Relaxed point defects in BaCuYTe3 (Cmcm)

Each is one defect in a periodic cell, named by the atoms that it adds and removes. Nearby atoms may have rearranged, and its site needn't be the most stable one. Unless it was free, the lattice is the bulk crystal's, which may come from another functional.

Cu in place of one Te atom (Ba8Cu9Te23Y8, charge +1), relaxed in r2SCAN:
48
Lattice="-6.6515 -7.4695 0 4.4343 0 11.4302 -11.0858 7.4695 0" pbc="T T T"
Y -8.867 0.008 0.001
Y -4.447 0.021 0.012
Te -11.084 -2.03 0.715
Te -6.638 -2.034 0.703
Te -2.214 -1.998 0.733
Te -8.887 5.493 0.731
Ba -8.829 -3.777 2.844
Ba -4.491 -3.813 2.85
Cu -15.424 -0.499 2.88
Cu -11.07 -0.491 2.865
Cu -6.656 -0.49 2.853
Cu -2.298 -0.505 2.86
Cu 0.018 0.414 2.856
Te -13.298 1.045 2.854
Te -8.867 1.032 2.855
Te -4.424 1.04 2.855
Ba -6.65 3.734 2.858
Ba -11.076 3.763 2.861
Te -11.091 -2.031 5.008
Te -6.648 -2.038 4.999
Te -2.211 -2.005 4.982
Te -8.888 5.483 5.01
Y -13.291 0.021 5.699
Y -8.866 -0.001 5.706
Y -4.443 0.007 5.714
Y -0.008 0.027 5.785
Te -4.448 -5.415 6.383
Te -11.083 2.04 6.433
Te -6.655 2.038 6.405
Te -2.193 2.048 6.367
Cu -2.181 0.525 8.542
Ba -4.439 3.745 8.54
Ba -6.651 -3.685 8.575
Ba -2.219 -3.709 8.568
Te -8.885 -1 8.573
Te -4.417 -0.995 8.566
Te 0.025 -1.012 8.576
Cu -11.109 0.528 8.608
Cu -6.651 0.509 8.567
Cu 2.234 0.537 8.555
Ba -8.861 3.719 8.579
Te -6.661 6.456 8.568
Te -4.419 -5.427 10.745
Te -6.639 2.05 10.725
Te -2.213 2.042 10.708
Te -11.111 2.055 10.784
Y -13.31 0.018 11.357
Y -8.85 0.016 11.421

Cu in place of one Te atom (Ba8Cu9Te23Y8, charge +3), loosely relaxed in r2SCAN:
48
Lattice="-6.6515 -7.4695 0 4.4343 0 11.4302 -11.0858 7.4695 0" pbc="T T T"
Y -4.501 0.147 0.036
Te -11.152 -1.992 0.682
Te -6.611 -2.006 0.677
Te -2.161 -1.893 0.691
Te -9.227 5.669 1.024
Cu -0.263 -1.07 2.539
Cu -2.689 -0.443 2.701
Ba -4.379 -3.663 2.813
Te -8.777 0.894 2.844
Ba -8.882 -3.564 2.851
Cu -11.087 -0.502 2.859
Cu -6.549 -0.534 2.857
Te -13.388 0.99 2.865
Te -4.527 1.216 2.861
Ba -6.722 3.814 2.862
Ba -10.995 3.33 3.063
Cu -15.389 -0.604 3.195
Te -1.927 -1.781 4.719
Te -11.092 -2.021 5.026
Te -6.548 -2.039 5.013
Te -8.852 5.393 5.224
Y -13.275 0.028 5.714
Y -8.836 -0.02 5.737
Y -4.394 0.072 5.684
Y 0.157 0.067 5.937
Te -2.097 2.052 6.305
Te -4.37 -5.341 6.364
Te -6.646 2.017 6.396
Te -11.065 2.032 6.464
Ba -4.42 3.699 8.432
Ba -6.649 -3.625 8.547
Te -4.38 -0.961 8.508
Cu -2.16 0.586 8.528
Cu 2.281 0.604 8.546
Te -6.624 6.456 8.543
Ba -2.185 -3.642 8.592
Te -8.911 -0.994 8.612
Cu -6.654 0.517 8.579
Ba -8.836 3.727 8.588
Te 0.058 -0.954 8.651
Cu -11.095 0.544 8.658
Te -4.451 -5.323 10.723
Te -6.643 2.071 10.734
Te -2.268 2.122 10.69
Te -11.104 2.12 10.805
Y -2.284 -7.302 11.154
Y -4.436 0.022 11.37
Y -8.855 0.076 11.405

Cu in place of one Te atom (Ba8Cu9Te23Y8, charge -1), loosely relaxed in r2SCAN:
48
Lattice="-6.6515 -7.4695 0 4.4343 0 11.4302 -11.0858 7.4695 0" pbc="T T T"
Y -13.255 -0.013 0.042
Y -6.601 -7.412 0.301
Te -11.039 -2.06 0.713
Te -6.646 -2.088 0.698
Te -8.81 5.432 0.709
Te -2.226 -1.979 0.811
Ba -8.872 -3.957 2.842
Ba -4.509 -4.023 2.834
Cu -6.774 -0.539 2.833
Te -8.887 1.043 2.846
Te -4.609 1.03 2.806
Cu -11.075 -0.537 2.873
Cu -15.786 -0.34 2.873
Cu -2.294 -0.213 2.862
Cu -0.138 0.827 2.869
Te -13.234 0.967 2.91
Ba -11.072 3.761 2.859
Ba -6.661 3.779 2.881
Te -2.234 -1.997 4.88
Te -11.043 -2.059 5.037
Te -6.645 -2.073 4.975
Te -8.819 5.43 5.048
Y 0.029 0.051 5.444
Y -4.409 0.001 5.648
Y -8.831 -0.013 5.698
Y -13.259 -0.041 5.792
Te -4.405 -5.411 6.358
Te -11.045 2.033 6.446
Te -6.625 2.033 6.417
Te -2.202 2.036 6.394
Te 0.006 -0.967 8.432
Te -4.422 -1.028 8.538
Cu 2.222 0.529 8.523
Ba -6.627 -3.746 8.557
Ba -2.183 -3.709 8.566
Te -8.84 -1.014 8.584
Cu -11.059 0.512 8.613
Cu -6.642 0.497 8.562
Cu -2.229 0.505 8.558
Ba -8.842 3.813 8.564
Ba -4.423 3.789 8.579
Te -6.631 6.518 8.732
Te -4.392 -5.445 10.715
Te -6.621 2.033 10.716
Te -2.205 2.027 10.709
Te -11.048 2.057 10.784
Y -4.405 -0.022 11.424
Y 0.025 -0.027 11.379

Cu in place of one Te atom (Ba8Cu9Te23Y8, charge -3), loosely relaxed in r2SCAN:
48
Lattice="-6.6515 -7.4695 0 4.4343 0 11.4302 -11.0858 7.4695 0" pbc="T T T"
Y -13.287 -0.004 0.067
Y 0.005 0.095 0.435
Te -11.064 -2.057 0.738
Te -6.674 -2.08 0.667
Te -2.264 -2.023 0.705
Te -8.825 5.444 0.746
Ba -8.827 -3.992 2.832
Ba -4.462 -3.95 2.819
Cu -6.725 -0.537 2.829
Cu -2.011 -0.243 2.848
Te -4.538 0.969 2.78
Cu -6.64 -6.403 2.865
Cu -11.042 -0.517 2.887
Cu -15.7 -0.251 2.871
Te -13.201 0.998 2.931
Te -8.879 1.039 2.855
Ba -11.094 3.838 2.874
Ba -6.653 3.757 2.892
Te -2.281 -2.013 4.948
Te -6.676 -2.074 4.977
Te -8.823 5.465 5.024
Te -11.067 -2.054 5.05
Y -0.018 0.098 5.309
Y -4.465 -0.037 5.633
Y -8.84 -0.042 5.715
Y -13.273 -0.038 5.821
Te -4.403 -5.427 6.399
Te -6.664 2.033 6.419
Te -2.257 2.028 6.382
Te -11.033 2.037 6.45
Te -0.023 -0.972 8.377
Ba -6.652 -3.818 8.532
Te -4.454 -1.055 8.541
Cu 2.213 0.489 8.547
Ba -2.203 -3.745 8.585
Te -8.829 -1.053 8.601
Cu -11.009 0.497 8.583
Cu -6.646 0.486 8.556
Cu -2.253 0.479 8.551
Ba -8.864 3.846 8.62
Ba -4.453 3.763 8.564
Te -6.616 6.537 8.764
Te -4.455 -5.46 10.724
Te -6.632 2.022 10.713
Te -2.244 2.015 10.689
Te -11.046 2.031 10.761
Y -0.021 -0.078 11.333
Y -4.424 -0.05 11.428

Cu in place of one Te atom (Ba8Cu9Te23Y8, charge +2, atomic moments summing to 0.5 μB), relaxed in r2SCAN:
48
Lattice="-6.6515 -7.4695 0 4.4343 0 11.4302 -11.0858 7.4695 0" pbc="T T T"
Y -4.436 0.081 0.035
Te -11.102 -1.999 0.686
Te -6.606 -2.01 0.696
Te -8.986 5.574 0.808
Te -2.076 -1.87 0.85
Cu -0.138 -0.641 2.638
Ba -8.876 -3.658 2.845
Te -13.35 1.019 2.846
Ba -6.676 3.785 2.84
Ba -4.44 -3.729 2.856
Cu -11.084 -0.491 2.853
Cu -6.638 -0.5 2.855
Te -8.837 0.989 2.851
Te -4.49 1.13 2.875
Ba -11.056 3.554 2.941
Cu -15.46 -0.515 2.992
Cu -2.553 -0.493 2.973
Te -11.097 -2.016 5.011
Te -6.629 -2.034 5.005
Te -2.155 -1.987 5.001
Te -8.887 5.445 5.071
Y -13.291 0.036 5.691
Y -8.859 0.005 5.715
Y -4.435 0.027 5.722
Y 0.045 0.028 5.808
Te -2.153 2.04 6.332
Te -4.434 -5.396 6.366
Te -11.079 2.048 6.419
Te -6.651 2.037 6.398
Cu -2.172 0.553 8.542
Ba -8.839 3.737 8.536
Ba -4.423 3.725 8.493
Te -6.631 6.473 8.541
Ba -6.65 -3.661 8.559
Ba -2.207 -3.662 8.554
Te -8.892 -0.992 8.577
Te -4.407 -0.97 8.563
Te 0.049 -0.976 8.608
Cu -6.656 0.522 8.572
Cu -11.082 0.56 8.609
Cu 2.257 0.562 8.555
Te -4.411 -5.374 10.737
Te -6.639 2.077 10.723
Te -2.214 2.076 10.709
Te -11.063 2.136 10.762
Y -2.179 -7.333 11.237
Y -8.847 0.047 11.397
Y -4.426 0.032 11.412

Cu in place of one Te atom (Ba8Cu9Te23Y8, charge -2, atomic moments summing to 0.4 μB), loosely relaxed in r2SCAN:
48
Lattice="-6.6515 -7.4695 0 4.4343 0 11.4302 -11.0858 7.4695 0" pbc="T T T"
Y -13.291 0.003 0.063
Y 0.006 0.085 0.397
Te -11.065 -2.054 0.728
Te -6.672 -2.069 0.661
Te -2.257 -2.023 0.718
Te -8.821 5.452 0.749
Ba -8.817 -3.996 2.834
Ba -4.476 -3.956 2.822
Cu -6.722 -0.538 2.827
Te -4.542 0.981 2.782
Cu -6.653 -6.469 2.864
Cu -11.041 -0.526 2.885
Cu -15.686 -0.25 2.875
Cu -2.056 -0.241 2.857
Te -13.205 0.994 2.929
Te -8.877 1.033 2.854
Ba -11.095 3.815 2.869
Ba -6.653 3.751 2.893
Te -2.269 -2.019 4.949
Te -6.68 -2.058 4.988
Te -8.827 5.462 5.029
Te -11.066 -2.051 5.056
Y -0.015 0.082 5.339
Y -4.446 -0.029 5.632
Y -8.847 -0.03 5.717
Y -13.282 -0.031 5.817
Te -4.412 -5.434 6.391
Te -11.035 2.028 6.441
Te -6.655 2.025 6.413
Te -2.251 2.027 6.375
Te -0.02 -0.971 8.389
Ba -6.65 -3.802 8.533
Te -4.451 -1.049 8.536
Cu -2.256 0.486 8.55
Ba -2.204 -3.739 8.573
Te -8.835 -1.041 8.601
Cu -11.019 0.502 8.589
Cu -6.645 0.493 8.562
Cu 2.215 0.497 8.55
Ba -8.862 3.838 8.608
Ba -4.447 3.773 8.567
Te -6.622 6.525 8.752
Te -4.444 -5.452 10.729
Te -6.632 2.023 10.724
Te -2.234 2.008 10.698
Te -11.052 2.043 10.764
Y -0.002 -0.067 11.338
Y -4.427 -0.04 11.421

Cu in place of one Ba atom (Ba7Cu9Te24Y8, charge -1), relaxed in r2SCAN:
48
Lattice="-6.6515 -7.4695 0 4.4343 0 11.4302 -11.0858 7.4695 0" pbc="T T T"
Y -6.63 -7.449 0.024
Y -8.927 0.008 0.074
Y -4.402 -0.009 0.106
Y -13.291 0.113 0.1
Te -6.677 -2.031 0.717
Te -11.135 -2.02 0.761
Te -2.18 -2.028 0.753
Te -8.84 5.489 0.766
Te -6.671 -6.462 2.883
Ba -9.002 -3.789 2.883
Ba -4.439 -3.762 2.869
Cu -6.674 -0.577 2.91
Cu -15.454 -0.466 2.941
Cu -11.03 -0.486 2.943
Cu -2.386 -0.485 2.9
Te -8.822 0.989 2.922
Te -4.551 1.034 2.908
Te -13.26 1.074 2.94
Ba -10.917 3.702 2.917
Te -2.204 -2.066 5.03
Te -11.122 -2.085 5.057
Te -6.666 -2.119 5.055
Te -8.849 5.427 5.058
Y -13.286 -0.083 5.729
Y -8.902 -0.096 5.737
Y -4.453 -0.052 5.72
Y 0.038 -0.047 5.736
Te -4.395 -5.469 6.435
Te -2.216 2.007 6.358
Te -6.699 1.91 6.488
Te -11.069 1.975 6.482
Ba -4.476 3.691 8.443
Ba -6.61 -3.77 8.489
Cu -2.221 0.532 8.507
Ba -8.869 3.767 8.537
Ba -2.211 -3.72 8.572
Te -4.413 -1.026 8.623
Te -0.007 -0.993 8.634
Cu -11.038 0.461 8.649
Cu 2.232 0.497 8.609
Te -6.637 6.443 8.621
Te -8.86 -1.112 8.723
Cu -6.656 0.459 8.661
Te -2.222 2.034 10.698
Te -11.079 2.083 10.746
Te -4.431 -5.424 10.755
Te -6.634 2.091 10.757
Cu -8.888 -2.874 11.079

Cu in place of one Y atom (Ba8Cu9Te24Y7, charge -2), loosely relaxed in r2SCAN:
48
Lattice="-6.6515 -7.4695 0 4.4343 0 11.4302 -11.0858 7.4695 0" pbc="T T T"
Y -8.876 0.006 0.018
Y -13.288 0.035 0.084
Te -2.4 -2.098 0.73
Te -6.716 -2.022 0.724
Te -11.073 -2.017 0.775
Te -8.752 5.403 0.773
Te -6.689 -6.589 2.721
Ba -11.159 3.907 2.74
Ba -8.847 -3.886 2.815
Ba -4.521 -3.831 2.859
Cu -15.495 -0.492 2.927
Cu -11.099 -0.472 2.905
Cu -6.77 -0.482 2.875
Cu -2.3 -0.546 2.869
Te -13.286 1.05 2.95
Te -4.514 0.994 2.855
Te -8.926 1.099 2.879
Ba -6.653 3.738 2.915
Te -2.288 -2.051 5.048
Te -11.079 -2.026 5.048
Te -6.72 -2.029 5.018
Te -8.882 5.431 5.068
Y -0.048 0.039 5.593
Y -8.893 0.032 5.732
Y -4.471 -0.018 5.712
Y -13.319 -0.018 5.822
Te -4.463 -5.438 6.415
Te -2.284 2.045 6.391
Te -11.098 2.084 6.416
Te -6.66 2.053 6.443
Te -0.093 -1.028 8.513
Cu -2.282 0.509 8.549
Cu -11.001 0.56 8.469
Ba -6.702 -3.752 8.554
Te -8.84 -0.988 8.6
Te -4.457 -1.049 8.58
Cu -6.616 0.52 8.595
Cu 2.083 0.532 8.606
Ba -8.876 3.834 8.636
Ba -4.477 3.839 8.603
Ba -2.259 -3.845 8.739
Te -6.729 6.539 8.708
Cu -11.803 -0.316 10.612
Te -4.586 -5.387 10.718
Te -2.267 2.024 10.704
Te -6.626 2.06 10.743
Te -10.979 2.093 10.776
Y 0.037 -0.022 11.39

Cu in place of one Y atom (Ba8Cu9Te24Y7, charge -1, atomic moments summing to 0.7 μB), loosely relaxed in r2SCAN:
48
Lattice="-6.6515 -7.4695 0 4.4343 0 11.4302 -11.0858 7.4695 0" pbc="T T T"
Y -8.877 0.01 0.015
Y -13.261 0.035 0.068
Te -2.392 -2.091 0.72
Te -6.708 -2.027 0.722
Te -11.067 -2.023 0.759
Te -8.748 5.405 0.758
Te -6.708 -6.627 2.701
Ba -11.158 3.892 2.749
Ba -8.869 -3.871 2.831
Ba -4.524 -3.837 2.864
Cu -2.322 -0.569 2.87
Cu -15.507 -0.503 2.911
Cu -11.094 -0.482 2.891
Cu -6.76 -0.494 2.873
Te -13.294 1.027 2.934
Te -4.514 0.992 2.863
Te -8.922 1.086 2.874
Ba -6.64 3.737 2.92
Te -11.08 -2.023 5.046
Te -6.721 -2.031 5.018
Te -2.292 -2.058 5.051
Te -8.885 5.432 5.063
Y -0.048 0.035 5.606
Y -8.893 0.034 5.729
Y -4.472 -0.014 5.72
Y -13.316 -0.023 5.821
Te -4.47 -5.446 6.41
Te -2.277 2.043 6.399
Te -11.106 2.08 6.411
Te -6.663 2.055 6.436
Te -0.097 -1.018 8.523
Cu -10.985 0.576 8.476
Ba -6.695 -3.747 8.564
Te -8.832 -0.98 8.593
Te -4.455 -1.039 8.584
Cu -6.616 0.533 8.591
Cu -2.287 0.521 8.569
Cu 2.08 0.538 8.611
Ba -8.869 3.834 8.618
Ba -4.477 3.835 8.585
Ba -2.265 -3.852 8.735
Te -6.726 6.562 8.724
Cu -11.802 -0.299 10.629
Te -4.584 -5.392 10.728
Te -2.27 2.043 10.718
Te -6.623 2.067 10.745
Te -10.965 2.102 10.786
Y 0.012 -0.003 11.394

One interstitial Cu atom (Ba16Cu17Te48Y16, charge +1), relaxed in r2SCAN:
97
Lattice="8.8687 0 -11.4302 -8.8687 0 -11.4302 0 14.939 0" pbc="T T T"
Te -0.004 5.453 -22.195
Te 0.021 1.003 -19.975
Cu -0.007 6.967 -20.023
Ba -0.009 11.184 -19.958
Cu -2.21 14.437 -19.966
Te 0 5.405 -17.883
Te -2.217 12.901 -17.81
Te 2.213 12.923 -17.808
Y -2.208 7.44 -17.201
Y 2.229 7.435 -17.182
Y -0.005 0.009 -17.099
Y 4.436 0.01 -17.067
Y -4.433 14.9 -17.084
Te -4.431 9.485 -16.53
Te 0.031 9.471 -16.506
Te 4.437 9.482 -16.477
Te -2.239 2 -16.375
Te 2.211 2.036 -16.402
Ba -2.163 11.168 -14.456
Cu -4.435 8.011 -14.353
Cu 2.209 0.496 -14.254
Cu 6.66 0.495 -14.255
Ba -4.435 3.785 -14.274
Ba 0.004 3.773 -14.283
Ba 4.434 3.752 -14.264
Te -2.227 6.49 -14.313
Te 2.219 6.453 -14.315
Cu 0.006 7.981 -14.32
Cu 4.433 7.972 -14.31
Ba 2.219 11.211 -14.328
Cu -6.641 0.457 -14.228
Cu -2.228 0.458 -14.228
Te -0.004 13.901 -14.25
Te 4.434 13.919 -14.228
Te -4.435 13.841 -14.149
Te 0.003 9.531 -12.172
Te 4.437 9.522 -12.163
Te -4.431 9.572 -12.183
Te 2.219 2.034 -12.101
Te 6.653 2.036 -12.103
Te -6.668 2.063 -12.115
Te -2.196 2.065 -12.116
Cu -4.439 12.178 -11.959
Y -6.686 7.498 -11.452
Y -2.183 7.497 -11.451
Y 2.224 7.487 -11.465
Y 6.646 7.487 -11.464
Y 0.013 0.018 -11.418
Y 8.854 0.016 -11.418
Y 4.435 14.937 -11.373
Y -4.435 0.153 -11.345
Te 4.433 5.445 -10.759
Te -4.439 5.486 -10.775
Te -0.001 5.452 -10.765
Te -6.624 12.903 -10.686
Te -2.253 12.906 -10.689
Te 2.199 12.912 -10.696
Te 6.666 12.912 -10.694
Ba -6.659 3.743 -8.625
Ba -2.212 3.742 -8.623
Ba 2.216 3.707 -8.609
Ba 6.65 3.707 -8.609
Cu -4.439 6.971 -8.588
Cu 0.001 6.969 -8.595
Cu 4.433 6.964 -8.595
Te -6.653 8.493 -8.595
Te -2.221 8.492 -8.597
Te 2.218 8.491 -8.605
Te 6.648 8.491 -8.604
Ba 4.436 11.196 -8.564
Te -0.023 1.002 -8.544
Te 4.434 1.003 -8.501
Te -4.435 1.063 -8.49
Ba -0.001 11.185 -8.532
Cu 2.21 14.437 -8.537
Cu -6.611 14.453 -8.534
Cu -2.263 14.451 -8.535
Ba -4.432 11.175 -8.43
Te -4.438 5.405 -6.454
Te -0.006 5.406 -6.454
Te 4.432 5.412 -6.448
Te -2.22 12.921 -6.377
Te 2.212 12.901 -6.381
Y -2.23 7.437 -5.754
Y 2.208 7.44 -5.769
Y 0.001 0.007 -5.67
Te -0.026 9.47 -5.077
Te -2.207 2.038 -4.971
Te 2.242 1.997 -4.946
Ba 2.164 11.165 -3.026
Ba -0.001 3.773 -2.852
Te -2.219 6.455 -2.885
Te 2.226 6.488 -2.883
Cu -0.006 7.981 -2.889
Ba -2.218 11.211 -2.896
Te 0.003 13.901 -2.821
Te 0 9.531 -0.741
